Relaxed crystal structures

NdMnSiF (P4/nmm), relaxed in r2SCAN:
{"group": "P4/nmm", "origin": 2, "cell": {"a": 3.973, "c": 8.805}, "sites": [["Nd", "2c", 0.25, 0.25, 0.677], ["Mn", "2a", 0.75, 0.25, 0], ["Si", "2c", 0.25, 0.25, 0.1707], ["F", "2b", 0.75, 0.25, 0.5]]}

Ca4Mn4Si3C (P4mm), relaxed in r2SCAN:
{"group": "P4mm", "cell": {"a": 5.776, "c": 6.98}, "sites": [["Ca", "2c", 0.5, 0, 0.316], ["Ca", "1a", 0, 0, 0.6402], ["Ca", "1b", 0.5, 0.5, 0.664], ["Mn", "4d", 0.2339, 0.2339, -0.0059], ["C", "1a", 0, 0, 0.1382], ["Si", "1b", 0.5, 0.5, 0.194], ["Si", "2c", 0.5, 0, 0.7774]]}

La2Mn2Si2O (P42/nmc), relaxed in r2SCAN:
{"group": "P4_2/nmc", "origin": 1, "cell": {"a": 4.044, "c": 17.12}, "sites": [["La", "4d", 0, 0.5, 0.0782], ["Mn", "4c", 0, 0, 0.2503], ["Si", "4d", 0, 0.5, 0.3343], ["O", "2a", 0, 0, 0]]}

PrMnSiH (P4/nmm), relaxed in r2SCAN:
{"group": "P4/nmm", "origin": 2, "cell": {"a": 4.086, "c": 7.962}, "sites": [["Pr", "2c", 0.25, 0.25, 0.6606], ["Mn", "2a", 0.75, 0.25, 0], ["Si", "2c", 0.25, 0.25, 0.1815], ["H", "2b", 0.75, 0.25, 0.5]]}

LaMnSiF (R-3m), relaxed in r2SCAN:
{"group": "R-3m", "cell": {"a": 4.189, "c": 31.597}, "sites": [["La", "6c", 0, 0, 0.3905], ["Mn", "6c", 0, 0, 0.1929], ["Si", "6c", 0, 0, 0.1141], ["F", "6c", 0, 0, 0.3107]]}

LaMnSiF (P4/mmm), relaxed in r2SCAN:
{"group": "P4/mmm", "cell": {"a": 4.11, "c": 17.174}, "sites": [["La", "1a", 0, 0, 0], ["La", "2h", 0.5, 0.5, 0.3109], ["La", "1b", 0, 0, 0.5], ["Mn", "4i", 0, 0.5, 0.158], ["Si", "2h", 0.5, 0.5, 0.0756], ["Si", "2g", 0, 0, 0.2431], ["F", "4i", 0, 0.5, 0.4236]]}

LaMnSiF (P4/nbm), relaxed in r2SCAN:
{"group": "P4/nbm", "origin": 1, "cell": {"a": 5.828, "c": 17.196}, "sites": [["La", "2a", 0, 0, 0], ["La", "4h", 0, 0.5, 0.3095], ["La", "2b", 0, 0, 0.5], ["Mn", "8m", 0.2502, 0.7502, 0.1575], ["Si", "4h", 0, 0.5, 0.0753], ["Si", "4g", 0, 0, 0.2431], ["F", "8m", 0.1829, 0.6829, 0.43]]}
